Relaxed surfaces of La18Ni12O41 (Cm)

Miller indices refer to the conventional cell with roughly a = 12.3 Å, b = 20.2 Å, c = 7.8 Å, beta = 107.4°. A slab's termination, or an adsorbate's site, needn't be the most stable one. Unless it was free, the lattice is the bulk crystal's, which may come from another functional.

A (010) slab with NH3 added as an adsorbate (H3La36NNi24O82), relaxed in r2SCAN+U with the first 41 atoms held:
146
Lattice="7.7938 0 0 -3.7165 11.6734 0 0 0 34.1478" pbc="T T F"
O 4.169 0.272 6.538
O 3.525 3.93 6.732
O 0.341 4.36 6.672
O 4.261 7.878 6.748
O 3.799 11.257 6.661
O 0.067 7.686 6.755
La 5.474 2.169 7.013
La 1.811 10.031 7.008
La 1.771 2.393 7.108
La -1.737 6.174 7.091
La -2.176 9.896 7.063
La 1.916 6.016 7.192
O -0.436 2.047 8.316
O 5.772 4.38 8.443
O 1.861 0.441 8.49
O -0.291 9.931 8.489
Ni 3.748 0.127 8.71
Ni 7.657 0.117 8.723
O 2.09 8.324 8.732
Ni -0.092 4.001 8.758
Ni 3.849 4.064 8.823
Ni 3.937 7.919 8.762
Ni 0.062 7.972 8.831
O 4.09 2.013 8.866
O 1.949 11.482 8.92
O 0.276 6 9.049
O 3.501 6.093 9.034
O 1.884 3.702 9.109
O -2.002 7.573 9.071
O 4.292 9.762 9.08
O 0.058 0.437 10.718
La 5.802 1.982 10.733
O -0.119 11.597 10.743
La 1.928 1.936 10.8
O -0.4 3.731 10.757
O 4.254 3.994 10.777
La 1.846 5.688 10.839
La 5.896 5.701 10.758
O 0.157 8.354 10.757
La -1.774 9.842 10.794
La 1.932 9.917 10.77
O 3.92 9.731 12.399
O 1.929 3.914 12.473
O -0.026 5.931 12.521
O -1.985 7.897 12.529
O 5.716 0.071 12.624
Ni 7.715 0.056 12.721
O 3.835 1.963 12.652
Ni 3.887 3.966 12.744
O 3.933 6 12.685
O 2.061 7.841 12.707
Ni 0.04 7.895 12.695
Ni 3.803 0.071 12.772
Ni -0.052 3.919 12.768
Ni 3.94 7.88 12.797
O 1.9 0.044 12.907
O 0.087 9.865 13.009
O -0.045 1.965 13.083
O 5.798 3.973 13.126
La 5.747 1.957 14.396
La 1.946 2.078 14.416
La 1.917 5.864 14.373
La -1.872 5.961 14.361
La -1.919 9.802 14.425
La 2.05 9.838 14.419
O -0.083 7.679 14.843
O 4.067 8.022 14.85
O 3.571 3.91 14.904
O 0.243 4.178 14.929
O 3.863 11.43 14.92
O 3.974 0.285 14.971
O 5.718 5.597 16.726
O 2.115 6.127 16.673
O 1.711 9.752 16.744
O -1.615 10.02 16.719
O 1.777 1.844 16.804
O 5.914 2.185 16.796
La -0.061 3.964 17.221
La 3.908 4.001 17.224
La 3.891 7.795 17.247
La 0.091 7.917 17.228
La 3.777 0.027 17.269
La -0.012 0.123 17.292
O 3.939 9.803 18.517
O 1.952 4.033 18.636
O -1.895 7.808 18.563
O 0.041 5.877 18.735
Ni 5.796 2.046 18.849
Ni 1.893 2.062 18.948
Ni 1.945 5.913 18.871
Ni 5.857 5.899 18.923
Ni -1.912 9.761 18.884
Ni 2.032 9.808 18.909
O 5.799 0.166 18.969
O 3.917 1.996 18.951
O 3.858 5.92 19.019
O 1.968 7.805 18.993
O 1.821 0.098 19.129
O -0.13 2.073 19.11
O 5.769 3.9 19.238
O 0.072 9.763 19.177
La 0.083 4.02 20.849
La 0.072 7.785 20.844
La -0.011 11.546 20.797
O 1.996 2.524 20.881
La 3.789 4.081 20.865
O 1.738 5.773 20.902
O -1.793 6.284 20.925
La 3.941 7.825 20.911
O -2.265 9.576 20.896
O 2.408 9.829 20.879
La 4.038 11.55 20.918
O 0.031 9.545 22.544
O 2.134 0.171 22.586
O 5.369 0.259 22.596
O -0.141 1.759 22.613
O 6.14 3.936 22.557
O 3.812 5.65 22.718
Ni 1.921 2.142 22.806
O 2.238 7.853 22.795
Ni 1.995 9.902 22.836
Ni 5.797 2.089 22.877
O 3.947 2.481 22.861
Ni 1.897 5.963 22.938
Ni 5.801 5.961 22.916
Ni -1.95 9.848 22.889
O 1.578 4.095 23.152
O 0.01 6.272 23.158
O 3.912 10.226 23.233
O -2.287 7.892 23.326
La 3.792 0.191 24.427
La -0.103 8.225 24.535
La 0.195 0.325 24.608
La -0.321 4.063 24.567
La 3.698 4.163 24.615
La 3.626 7.968 24.637
O 1.985 1.858 24.885
O 6.046 2.104 24.902
O 5.664 5.447 24.975
O 1.63 9.751 24.954
O -1.521 10.227 24.966
O 2.332 6.092 25.11
H 2.228 10.847 26.459
H 6.043 0.817 26.726
N 2.769 11.593 26.927
H 2.771 11.442 27.928

A (010) slab with NH3 added as an adsorbate (H3La36NNi24O82), relaxed in r2SCAN+U with the first 41 atoms held:
146
Lattice="7.7938 0 0 -3.7165 11.6734 0 0 0 34.1478" pbc="T T F"
O 4.169 0.272 6.538
O 3.525 3.93 6.732
O 0.341 4.36 6.672
O 4.261 7.878 6.748
O 3.799 11.257 6.661
O 0.067 7.686 6.755
La 5.474 2.169 7.013
La 1.811 10.031 7.008
La 1.771 2.393 7.108
La -1.737 6.174 7.091
La -2.176 9.896 7.063
La 1.916 6.016 7.192
O -0.436 2.047 8.316
O 5.772 4.38 8.443
O 1.861 0.441 8.49
O -0.291 9.931 8.489
Ni 3.748 0.127 8.71
Ni 7.657 0.117 8.723
O 2.09 8.324 8.732
Ni -0.092 4.001 8.758
Ni 3.849 4.064 8.823
Ni 3.937 7.919 8.762
Ni 0.062 7.972 8.831
O 4.09 2.013 8.866
O 1.949 11.482 8.92
O 0.276 6 9.049
O 3.501 6.093 9.034
O 1.884 3.702 9.109
O -2.002 7.573 9.071
O 4.292 9.762 9.08
O 0.058 0.437 10.718
La 5.802 1.982 10.733
O -0.119 11.597 10.743
La 1.928 1.936 10.8
O -0.4 3.731 10.757
O 4.254 3.994 10.777
La 1.846 5.688 10.839
La 5.896 5.701 10.758
O 0.157 8.354 10.757
La -1.774 9.842 10.794
La 1.932 9.917 10.77
O 3.916 9.729 12.4
O 1.93 3.915 12.474
O -0.029 5.929 12.521
O -1.985 7.898 12.528
O 5.716 0.072 12.623
Ni 7.716 0.055 12.721
O 3.832 1.961 12.653
Ni 3.888 3.964 12.744
O 3.939 5.996 12.685
O 2.061 7.833 12.705
Ni 0.04 7.893 12.694
Ni 3.804 0.069 12.772
Ni -0.052 3.916 12.768
Ni 3.94 7.877 12.796
O 1.9 0.039 12.909
O 0.09 9.863 13.009
O -0.04 1.963 13.083
O 5.798 3.966 13.125
La 5.75 1.954 14.398
La 1.949 2.075 14.418
La 1.916 5.858 14.373
La -1.872 5.954 14.362
La -1.918 9.797 14.425
La 2.051 9.835 14.417
O -0.086 7.677 14.838
O 4.066 8.014 14.85
O 3.572 3.909 14.907
O 0.242 4.173 14.928
O 3.862 11.427 14.92
O 3.978 0.284 14.972
O 5.729 5.587 16.729
O 2.092 6.125 16.673
O 1.705 9.744 16.74
O -1.613 10.015 16.717
O 1.78 1.841 16.807
O 5.928 2.186 16.799
La -0.059 3.964 17.223
La 3.91 3.988 17.234
La 3.894 7.785 17.246
La 0.096 7.907 17.22
La 3.778 0.019 17.269
La -0.011 0.122 17.29
O 3.939 9.793 18.501
O 1.948 4.026 18.645
O -1.884 7.799 18.561
O 0.038 5.87 18.769
O 3.922 1.989 18.935
Ni 5.802 2.042 18.854
Ni 1.945 5.907 18.873
Ni 5.85 5.891 18.926
Ni -1.918 9.751 18.883
Ni 2.033 9.803 18.902
O 5.808 0.16 18.96
Ni 1.902 2.055 18.956
O 3.855 5.909 18.998
O 1.971 7.8 18.989
O 1.816 0.089 19.133
O -0.122 2.072 19.121
O 0.071 9.758 19.171
O 5.769 3.895 19.253
La 0.111 4.011 20.848
La 0.006 7.776 20.81
La -0.021 11.536 20.797
O 2.034 2.503 20.895
La 3.804 4.094 20.896
O 1.786 5.778 20.901
O -1.861 6.298 20.933
La 3.878 7.814 20.913
O -2.277 9.544 20.899
O 2.431 9.822 20.866
La 4.043 11.551 20.92
O 5.395 0.279 22.53
O 6.132 3.942 22.523
O 0.026 9.526 22.489
O 2.168 0.147 22.628
O -0.141 1.791 22.561
Ni 1.909 2.123 22.827
Ni 5.8 2.107 22.843
O 3.81 5.677 22.754
Ni 2 9.926 22.805
O 3.942 2.492 22.94
Ni 1.9 5.973 22.935
Ni 5.794 5.961 22.932
O 2.202 7.878 22.851
Ni -1.925 9.823 22.878
O 1.587 4.097 23.141
O 0.005 6.225 23.09
O 3.945 10.207 23.246
O -2.183 7.889 23.444
La 3.885 0.293 24.429
La -0.327 4.023 24.539
La 0.097 8.151 24.471
La 0.054 0.319 24.654
La 3.617 4.219 24.662
La 3.708 8.029 24.704
O 1.557 9.952 24.828
O 1.883 1.879 24.895
O 6.027 1.976 24.866
O 5.651 5.36 24.976
O 2.234 6.143 25.106
O -1.399 10.175 25.063
H -2.171 10.024 25.652
N 4.036 9.986 26.469
H 3.021 10.064 26.555
H 4.393 9.981 27.421

A (010) slab with NH3 added as an adsorbate (H3La36NNi24O82), relaxed in r2SCAN+U with the first 41 atoms held:
146
Lattice="7.7938 0 0 -3.7165 11.6734 0 0 0 34.1478" pbc="T T F"
O 4.169 0.272 6.538
O 3.525 3.93 6.732
O 0.341 4.36 6.672
O 4.261 7.878 6.748
O 3.799 11.257 6.661
O 0.067 7.686 6.755
La 5.474 2.169 7.013
La 1.811 10.031 7.008
La 1.771 2.393 7.108
La -1.737 6.174 7.091
La -2.176 9.896 7.063
La 1.916 6.016 7.192
O -0.436 2.047 8.316
O 5.772 4.38 8.443
O 1.861 0.441 8.49
O -0.291 9.931 8.489
Ni 3.748 0.127 8.71
Ni 7.657 0.117 8.723
O 2.09 8.324 8.732
Ni -0.092 4.001 8.758
Ni 3.849 4.064 8.823
Ni 3.937 7.919 8.762
Ni 0.062 7.972 8.831
O 4.09 2.013 8.866
O 1.949 11.482 8.92
O 0.276 6 9.049
O 3.501 6.093 9.034
O 1.884 3.702 9.109
O -2.002 7.573 9.071
O 4.292 9.762 9.08
O 0.058 0.437 10.718
La 5.802 1.982 10.733
O -0.119 11.597 10.743
La 1.928 1.936 10.8
O -0.4 3.731 10.757
O 4.254 3.994 10.777
La 1.846 5.688 10.839
La 5.896 5.701 10.758
O 0.157 8.354 10.757
La -1.774 9.842 10.794
La 1.932 9.917 10.77
O 3.917 9.729 12.398
O 1.931 3.915 12.475
O -0.027 5.929 12.519
O -1.983 7.898 12.533
O 5.716 0.071 12.624
O 3.833 1.961 12.65
Ni 7.715 0.055 12.721
Ni 3.889 3.964 12.743
O 3.939 5.997 12.687
O 2.063 7.833 12.702
Ni 0.042 7.893 12.695
Ni 3.804 0.069 12.772
Ni -0.051 3.917 12.768
Ni 3.941 7.878 12.797
O 1.9 0.039 12.907
O 0.09 9.863 13.01
O -0.042 1.963 13.084
O 5.799 3.968 13.124
La 5.746 1.956 14.396
La 1.949 2.075 14.415
La 1.92 5.86 14.374
La -1.868 5.956 14.363
La -1.918 9.797 14.424
La 2.05 9.832 14.418
O -0.076 7.672 14.843
O 3.575 3.903 14.904
O 0.241 4.181 14.927
O 4.063 8.018 14.85
O 3.864 11.425 14.916
O 3.971 0.287 14.971
O 5.719 5.59 16.729
O 2.124 6.107 16.677
O 1.708 9.75 16.74
O -1.61 10.01 16.716
O 1.77 1.848 16.803
O 5.928 2.18 16.796
La -0.058 3.961 17.219
La 3.906 4 17.23
La 0.089 7.912 17.233
La 3.777 0.021 17.27
La -0.016 0.124 17.283
La 3.892 7.788 17.251
O 3.94 9.806 18.507
O 1.949 4.03 18.649
O -1.899 7.8 18.563
O 0.042 5.871 18.739
Ni 5.797 2.043 18.85
O 3.917 1.997 18.929
Ni 1.896 2.058 18.947
Ni 1.946 5.909 18.878
Ni 5.86 5.895 18.937
Ni -1.912 9.752 18.877
Ni 2.031 9.8 18.901
O 5.798 0.159 18.967
O 3.859 5.914 19.037
O 1.972 7.799 18.982
O 1.819 0.092 19.118
O -0.128 2.069 19.117
O 0.072 9.753 19.174
O 5.769 3.895 19.251
La 0.087 4.019 20.838
La -0.025 11.538 20.799
O 2.015 2.52 20.881
La 3.792 4.086 20.885
O 1.736 5.785 20.916
O -1.782 6.281 20.947
La 0.071 7.793 20.861
La 3.938 7.81 20.923
O -2.265 9.556 20.888
O 2.419 9.794 20.863
La 4.031 11.532 20.888
O 5.391 0.255 22.547
O 6.143 3.92 22.55
O 0.032 9.585 22.497
O 2.113 0.167 22.584
O -0.134 1.751 22.588
O 3.813 5.659 22.74
Ni 1.921 2.134 22.801
O 2.216 7.851 22.826
Ni 1.995 9.906 22.81
Ni 5.801 2.073 22.855
O 3.95 2.459 22.887
Ni -1.938 9.838 22.878
Ni 5.818 5.947 22.95
Ni 1.889 5.963 22.952
O 1.585 4.095 23.14
O 0.015 6.263 23.232
O 3.921 10.189 23.195
O -2.266 7.879 23.378
La 3.821 0.202 24.43
La -0.305 3.966 24.547
La 0.156 0.296 24.551
La 3.678 4.16 24.643
La 3.627 7.998 24.637
La -0.082 8.282 24.582
O 1.919 1.878 24.877
O 6.079 1.979 24.876
O 1.669 9.849 24.898
O 5.665 5.328 25.021
O -1.522 10.252 24.961
O 2.377 6.076 25.174
H -0.872 6.058 26.386
H 0.835 6.22 26.366
N -0.059 6.577 26.749
H -0.041 6.525 27.758

A (010) slab with CO added as an adsorbate (CLa36Ni24O83), relaxed in r2SCAN+U with the first 41 atoms held:
144
Lattice="7.7938 0 0 -3.7165 11.6734 0 0 0 34.1478" pbc="T T F"
O 4.169 0.272 6.538
O 3.525 3.93 6.732
O 0.341 4.36 6.672
O 4.261 7.878 6.748
O 3.799 11.257 6.661
O 0.067 7.686 6.755
La 5.474 2.169 7.013
La 1.811 10.031 7.008
La 1.771 2.393 7.108
La -1.737 6.174 7.091
La -2.176 9.896 7.063
La 1.916 6.016 7.192
O -0.436 2.047 8.316
O 5.772 4.38 8.443
O 1.861 0.441 8.49
O -0.291 9.931 8.489
Ni 3.748 0.127 8.71
Ni 7.657 0.117 8.723
O 2.09 8.324 8.732
Ni -0.092 4.001 8.758
Ni 3.849 4.064 8.823
Ni 3.937 7.919 8.762
Ni 0.062 7.972 8.831
O 4.09 2.013 8.866
O 1.949 11.482 8.92
O 0.276 6 9.049
O 3.501 6.093 9.034
O 1.884 3.702 9.109
O -2.002 7.573 9.071
O 4.292 9.762 9.08
O 0.058 0.437 10.718
La 5.802 1.982 10.733
O -0.119 11.597 10.743
La 1.928 1.936 10.8
O -0.4 3.731 10.757
O 4.254 3.994 10.777
La 1.846 5.688 10.839
La 5.896 5.701 10.758
O 0.157 8.354 10.757
La -1.774 9.842 10.794
La 1.932 9.917 10.77
O 3.917 9.729 12.399
O 1.931 3.915 12.474
O -0.028 5.929 12.52
O -1.983 7.899 12.532
O 5.717 0.072 12.624
Ni 7.716 0.054 12.721
O 3.832 1.96 12.652
Ni 3.889 3.964 12.744
O 3.94 5.997 12.687
O 2.063 7.832 12.703
Ni 0.042 7.893 12.695
Ni 3.804 0.068 12.772
Ni -0.051 3.916 12.768
Ni 3.941 7.878 12.797
O 1.901 0.037 12.908
O 0.092 9.862 13.009
O -0.041 1.963 13.084
O 5.799 3.967 13.126
La 5.748 1.953 14.396
La 1.949 2.073 14.416
La 1.919 5.859 14.374
La -1.869 5.956 14.362
La -1.916 9.796 14.425
La 2.052 9.833 14.419
O -0.079 7.675 14.842
O 3.573 3.905 14.904
O 0.243 4.176 14.929
O 4.066 8.019 14.851
O 3.864 11.426 14.919
O 3.975 0.282 14.972
O 5.72 5.591 16.728
O 2.118 6.12 16.673
O 1.714 9.746 16.744
O -1.614 10.013 16.719
O 1.779 1.839 16.804
O 5.921 2.178 16.796
La -0.059 3.958 17.222
La 3.909 3.995 17.227
La 0.093 7.911 17.228
La 3.778 0.022 17.273
La -0.011 0.119 17.286
La 3.893 7.79 17.251
O 3.941 9.802 18.52
O 1.952 4.028 18.638
O -1.893 7.8 18.564
O 0.042 5.872 18.737
Ni 5.799 2.04 18.85
O 3.92 1.992 18.948
Ni 1.945 5.907 18.873
Ni 5.856 5.891 18.922
Ni -1.909 9.753 18.882
Ni 2.032 9.8 18.908
O 5.801 0.159 18.967
Ni 1.899 2.056 18.951
O 3.857 5.912 19.023
O 1.971 7.798 18.992
O 1.828 0.092 19.129
O -0.125 2.065 19.11
O 5.771 3.892 19.243
O 0.074 9.755 19.177
La 0.084 4.011 20.85
La 0.056 7.775 20.839
La -0.007 11.532 20.808
O 2.01 2.522 20.884
La 3.789 4.082 20.873
O 1.739 5.772 20.904
O -1.803 6.267 20.925
La 3.929 7.816 20.92
O -2.262 9.558 20.892
O 2.406 9.818 20.877
La 4.042 11.534 20.891
O 0.035 9.543 22.533
O 2.126 0.162 22.588
O 5.37 0.254 22.61
O -0.144 1.732 22.574
O 6.149 3.922 22.562
O 3.805 5.655 22.729
Ni 1.915 2.133 22.807
O 2.221 7.85 22.82
Ni 2 9.897 22.835
Ni 5.799 2.08 22.877
O 3.948 2.479 22.896
Ni 5.801 5.944 22.917
Ni 1.887 5.959 22.94
Ni -1.946 9.839 22.888
O 1.566 4.088 23.149
O 0.002 6.26 23.159
O 3.916 10.201 23.226
O -2.259 7.878 23.322
La 3.772 0.189 24.455
La -0.085 8.226 24.521
La 0.123 0.331 24.559
La -0.319 4.065 24.584
La 3.665 4.166 24.634
La 3.667 7.928 24.648
O 1.928 1.856 24.884
O 6.115 2.056 24.889
O 1.64 9.824 24.932
O 5.639 5.435 24.974
O -1.499 10.198 24.956
O 2.309 6.068 25.113
C 2.941 9.718 26.842
O 2.53 10.496 27.566

A (010) slab with CO added as an adsorbate (CLa36Ni24O83), relaxed in r2SCAN+U with the first 41 atoms held:
144
Lattice="7.7938 0 0 -3.7165 11.6734 0 0 0 34.1478" pbc="T T F"
O 4.169 0.272 6.538
O 3.525 3.93 6.732
O 0.341 4.36 6.672
O 4.261 7.878 6.748
O 3.799 11.257 6.661
O 0.067 7.686 6.755
La 5.474 2.169 7.013
La 1.811 10.031 7.008
La 1.771 2.393 7.108
La -1.737 6.174 7.091
La -2.176 9.896 7.063
La 1.916 6.016 7.192
O -0.436 2.047 8.316
O 5.772 4.38 8.443
O 1.861 0.441 8.49
O -0.291 9.931 8.489
Ni 3.748 0.127 8.71
Ni 7.657 0.117 8.723
O 2.09 8.324 8.732
Ni -0.092 4.001 8.758
Ni 3.849 4.064 8.823
Ni 3.937 7.919 8.762
Ni 0.062 7.972 8.831
O 4.09 2.013 8.866
O 1.949 11.482 8.92
O 0.276 6 9.049
O 3.501 6.093 9.034
O 1.884 3.702 9.109
O -2.002 7.573 9.071
O 4.292 9.762 9.08
O 0.058 0.437 10.718
La 5.802 1.982 10.733
O -0.119 11.597 10.743
La 1.928 1.936 10.8
O -0.4 3.731 10.757
O 4.254 3.994 10.777
La 1.846 5.688 10.839
La 5.896 5.701 10.758
O 0.157 8.354 10.757
La -1.774 9.842 10.794
La 1.932 9.917 10.77
O 3.918 9.729 12.398
O 1.929 3.914 12.474
O -0.027 5.929 12.52
O -1.985 7.895 12.529
O 5.715 0.07 12.625
Ni 7.715 0.054 12.721
O 3.833 1.961 12.651
Ni 3.887 3.964 12.744
O 3.935 5.997 12.686
O 2.061 7.837 12.706
Ni 0.039 7.893 12.695
Ni 3.802 0.069 12.772
Ni -0.053 3.917 12.768
Ni 3.939 7.878 12.797
O 1.899 0.04 12.908
O 0.087 9.863 13.01
O -0.045 1.963 13.084
O 5.797 3.969 13.125
La 5.745 1.955 14.396
La 1.947 2.074 14.416
La 1.917 5.86 14.373
La -1.872 5.957 14.362
La -1.92 9.798 14.425
La 2.049 9.834 14.419
O -0.083 7.674 14.843
O 3.572 3.904 14.903
O 0.241 4.178 14.929
O 4.066 8.019 14.85
O 3.862 11.426 14.92
O 3.972 0.284 14.972
O 5.716 5.592 16.728
O 2.121 6.117 16.673
O 1.709 9.747 16.742
O -1.613 10.014 16.718
O 1.777 1.842 16.804
O 5.917 2.182 16.796
La -0.061 3.959 17.221
La 3.906 3.998 17.226
La 3.89 7.789 17.249
La 0.088 7.914 17.229
La 3.775 0.024 17.272
La -0.014 0.121 17.287
O 3.939 9.804 18.515
O 1.949 4.029 18.639
O -1.9 7.802 18.566
O 0.041 5.875 18.733
O 3.917 1.994 18.949
Ni 5.795 2.043 18.85
Ni 1.943 5.908 18.873
Ni 5.856 5.892 18.926
Ni -1.913 9.755 18.881
Ni 2.03 9.802 18.904
O 5.798 0.162 18.963
Ni 1.896 2.058 18.952
O 3.855 5.913 19.027
O 1.97 7.799 18.99
O 1.824 0.094 19.128
O -0.129 2.067 19.112
O 5.768 3.894 19.247
O 0.071 9.755 19.176
La 0.079 4.013 20.849
La 0.068 7.778 20.844
La -0.013 11.532 20.805
O 2.004 2.521 20.887
La 3.784 4.08 20.873
O 1.733 5.768 20.903
O -1.795 6.273 20.93
La 3.94 7.818 20.913
O -2.265 9.566 20.892
O 2.402 9.825 20.871
La 4.036 11.541 20.899
O 0.025 9.542 22.536
O 2.133 0.164 22.593
O 5.366 0.258 22.602
O -0.142 1.742 22.595
O 6.151 3.926 22.572
O 3.807 5.649 22.723
Ni 1.916 2.137 22.811
O 2.227 7.85 22.789
Ni 1.992 9.902 22.825
Ni 5.798 2.082 22.884
O 3.949 2.484 22.901
Ni 1.89 5.965 22.939
Ni 5.801 5.955 22.925
Ni -1.952 9.836 22.885
O 1.569 4.097 23.152
O 0.005 6.274 23.169
O 3.913 10.211 23.213
O -2.291 7.883 23.339
La 3.782 0.184 24.449
La -0.09 8.235 24.539
La 0.16 0.32 24.581
La -0.31 4.065 24.578
La 3.677 4.187 24.634
La 3.614 7.999 24.636
O 1.938 1.86 24.882
O 6.077 2.051 24.906
O 1.655 9.776 24.912
O 5.661 5.416 24.988
O -1.523 10.21 24.968
O 2.315 6.102 25.109
C 6.255 0.615 27.005
O 5.287 0.82 27.558

A (010) slab with CO added as an adsorbate (CLa36Ni24O83), relaxed in r2SCAN+U with the first 41 atoms held:
144
Lattice="7.7938 0 0 -3.7165 11.6734 0 0 0 34.1478" pbc="T T F"
O 4.169 0.272 6.538
O 3.525 3.93 6.732
O 0.341 4.36 6.672
O 4.261 7.878 6.748
O 3.799 11.257 6.661
O 0.067 7.686 6.755
La 5.474 2.169 7.013
La 1.811 10.031 7.008
La 1.771 2.393 7.108
La -1.737 6.174 7.091
La -2.176 9.896 7.063
La 1.916 6.016 7.192
O -0.436 2.047 8.316
O 5.772 4.38 8.443
O 1.861 0.441 8.49
O -0.291 9.931 8.489
Ni 3.748 0.127 8.71
Ni 7.657 0.117 8.723
O 2.09 8.324 8.732
Ni -0.092 4.001 8.758
Ni 3.849 4.064 8.823
Ni 3.937 7.919 8.762
Ni 0.062 7.972 8.831
O 4.09 2.013 8.866
O 1.949 11.482 8.92
O 0.276 6 9.049
O 3.501 6.093 9.034
O 1.884 3.702 9.109
O -2.002 7.573 9.071
O 4.292 9.762 9.08
O 0.058 0.437 10.718
La 5.802 1.982 10.733
O -0.119 11.597 10.743
La 1.928 1.936 10.8
O -0.4 3.731 10.757
O 4.254 3.994 10.777
La 1.846 5.688 10.839
La 5.896 5.701 10.758
O 0.157 8.354 10.757
La -1.774 9.842 10.794
La 1.932 9.917 10.77
O 3.91 9.725 12.397
O 1.933 3.919 12.475
O -0.034 5.927 12.518
O -1.979 7.907 12.538
O 5.719 0.076 12.625
O 3.828 1.958 12.65
Ni 7.719 0.051 12.72
Ni 3.891 3.96 12.744
O 3.955 5.993 12.691
O 2.066 7.815 12.693
Ni 0.046 7.89 12.694
Ni 3.807 0.065 12.772
Ni -0.049 3.914 12.768
Ni 3.944 7.874 12.796
O 1.903 0.025 12.905
O 0.105 9.859 13.01
O -0.032 1.96 13.084
O 5.802 3.957 13.125
La 5.752 1.948 14.396
La 1.954 2.067 14.416
La -1.863 5.949 14.362
La 1.924 5.854 14.374
La -1.91 9.79 14.424
La 2.059 9.826 14.42
O -0.07 7.667 14.843
O 3.578 3.897 14.903
O 0.245 4.176 14.928
O 4.063 8.017 14.85
O 3.869 11.421 14.917
O 3.976 0.282 14.973
O 5.725 5.582 16.728
O 2.13 6.104 16.675
O 1.72 9.738 16.742
O -1.604 10 16.717
O 1.778 1.835 16.803
O 5.938 2.169 16.795
La -0.054 3.952 17.221
La 3.91 3.99 17.227
La 3.897 7.781 17.249
La 0.097 7.904 17.232
La 3.784 0.015 17.273
La -0.007 0.114 17.283
O 3.949 9.801 18.516
O 1.946 4.017 18.643
O -1.899 7.789 18.565
O 0.051 5.874 18.734
Ni 5.807 2.032 18.848
Ni 1.905 2.046 18.95
O 3.927 2.004 18.928
Ni 1.954 5.896 18.875
Ni 5.867 5.881 18.926
Ni -1.901 9.743 18.877
Ni 2.04 9.79 18.903
O 5.792 0.149 18.966
O 3.866 5.89 19.026
O 1.991 7.786 18.99
O 1.848 0.081 19.122
O -0.119 2.038 19.121
O 5.795 3.883 19.245
O 0.082 9.731 19.176
La 0 11.506 20.81
O 2.025 2.504 20.886
La 0.096 3.994 20.851
La 3.801 4.066 20.871
O 1.75 5.753 20.907
O -1.788 6.261 20.93
La 0.08 7.763 20.851
La 3.955 7.804 20.912
O -2.251 9.556 20.889
O 2.416 9.812 20.87
La 4.05 11.525 20.886
O 0.042 9.542 22.523
O 2.135 0.15 22.594
O 5.383 0.24 22.609
O -0.131 1.725 22.576
O 6.159 3.909 22.564
O 3.816 5.631 22.733
Ni 1.932 2.119 22.811
O 2.243 7.834 22.79
Ni 2.003 9.883 22.824
Ni 5.81 2.065 22.878
O 3.963 2.461 22.901
Ni 1.902 5.946 22.94
Ni 5.812 5.937 22.923
Ni -1.935 9.824 22.886
O 1.587 4.075 23.156
O 0.019 6.253 23.167
O 3.926 10.192 23.213
O -2.277 7.867 23.327
La 3.79 0.159 24.448
La 0.137 0.323 24.553
La -0.301 4.046 24.582
La 3.7 4.158 24.628
La 3.638 7.999 24.625
La -0.08 8.208 24.557
O 1.946 1.832 24.886
O 6.121 2.031 24.893
O 1.678 9.751 24.916
O 5.671 5.398 24.977
O -1.511 10.184 24.968
O 2.319 6.081 25.139
C 0.947 7.016 27.158
O 1.511 6.693 28.085
